Relaxed structures: P-6m2 InSe(0001) on Fd-3m Si(111)

1 cell of InSe(0001) on 1 of Si(111), with [11-20] along [10-1]; the film is strained by −4.6% and −4.6% in the plane and +3.1% along its normal. The learned potential PET-MAD placed the film on the substrate, for up to three pairs of terminations. DFT then relaxed up to 6 Å on each side of the interface, with the rest of the substrate held and the rest of the film rigid, and the same atoms of each slab alone.

The interface (1 H, 8 In, 8 Se and 16 Si atoms), relaxed in r2SCAN+rVV10:
33
Lattice="3.8403 0 0 -1.9202 3.3258 0 0 0 71.68" pbc="T T F"
H 0.012 0.006 6.845
Si 0.009 0.004 8.338
Si 1.928 1.111 9.095
Si 1.929 1.112 11.444
Si 0.01 2.22 12.223
Si 0 2.217 14.57
Si 0 0 15.354
Si 0 0 17.705
Si 1.92 1.109 18.489
Si 1.92 1.109 20.841
Si 0 2.217 21.625
Si 0 2.217 23.977
Si 0 0 24.761
Si 0.043 0.014 27.113
Si 1.967 1.126 27.897
Si 2 1.131 30.258
Si 0.087 2.243 31.027
Se 0.204 2.317 33.337
In 2.157 1.232 35.067
In 0.128 2.415 37.356
Se 0.132 0.201 38.755
Se 0.124 2.414 41.951
In 2.044 1.306 43.318
In 2.041 1.306 46.09
Se 0.121 2.415 47.457
Se 0.137 0.2 50.665
In 0.136 2.417 52.032
In 0.131 2.417 54.806
Se 0.132 0.201 56.173
Se 0.124 2.414 59.369
In 2.044 1.306 60.736
In 2.049 1.309 63.509
Se 0.13 2.416 64.876

The strained slab of P-6m2 InSe(0001) alone (8 In and 8 Se atoms), relaxed in r2SCAN+rVV10:
16
Lattice="3.8403 0 0 -1.9202 3.3258 0 0 0 44.8" pbc="T T F"
Se 0.743 0.451 6.588
In 0.744 2.668 7.956
In 0.742 2.664 10.728
Se 0.743 0.448 12.091
Se 0.735 2.661 15.288
In 2.654 1.553 16.654
In 2.651 1.553 19.427
Se 0.731 2.662 20.794
Se 0.747 0.447 24.002
In 0.747 2.664 25.369
In 0.742 2.664 28.142
Se 0.743 0.448 29.509
Se 0.735 2.661 32.706
In 2.654 1.553 34.072
In 2.659 1.556 36.846
Se 0.74 2.664 38.212
